Relaxed structures: P6/mmm TiB2(0001) on P63/mmc Ti(0001)

1 cell of TiB2(0001) on 1 of Ti(0001), with [2-1-10] along [11-20]; the film is strained by −3.2% and −3.2% in the plane and +0.9% along its normal. The learned potential PET-MAD placed the film on the substrate, for up to three pairs of terminations. DFT then relaxed up to 6 Å on each side of the interface, with the rest of the substrate held and the rest of the film rigid, and the same atoms of each slab alone.

The interface (8 B and 9 Ti atoms), relaxed in r2SCAN+rVV10:
17
Lattice="2.93 0 0 -1.465 2.5375 0 0 0 35.84" pbc="T T F"
Ti 1.456 0.847 6.864
Ti 0 1.69 9.035
Ti 1.465 0.846 11.394
Ti -0.004 1.7 13.674
Ti 1.483 0.849 16.036
B 0.018 0.004 17.649
B 0.018 1.696 17.649
Ti 1.483 0.851 19.29
B 0.018 0.005 20.914
B 0.018 1.697 20.915
Ti 1.483 0.851 22.544
B 0.018 0.006 24.168
B 0.018 1.697 24.168
Ti 1.483 0.851 25.791
B 0.015 0.004 27.402
B 0.015 1.696 27.404
Ti 1.48 0.851 29.014

The strained slab of P6/mmm TiB2(0001) alone (8 B and 4 Ti atoms), relaxed in r2SCAN+rVV10:
12
Lattice="2.93 0 0 -1.465 2.5375 0 0 0 25.6" pbc="T T F"
B 0.022 0.013 7.139
B 0.02 1.705 7.138
Ti 1.486 0.859 8.667
B 0.022 0.013 10.333
B 0.02 1.706 10.333
Ti 1.486 0.859 11.966
B 0.021 0.013 13.591
B 0.021 1.705 13.591
Ti 1.486 0.859 15.214
B 0.018 0.012 16.825
B 0.018 1.704 16.826
Ti 1.483 0.859 18.437
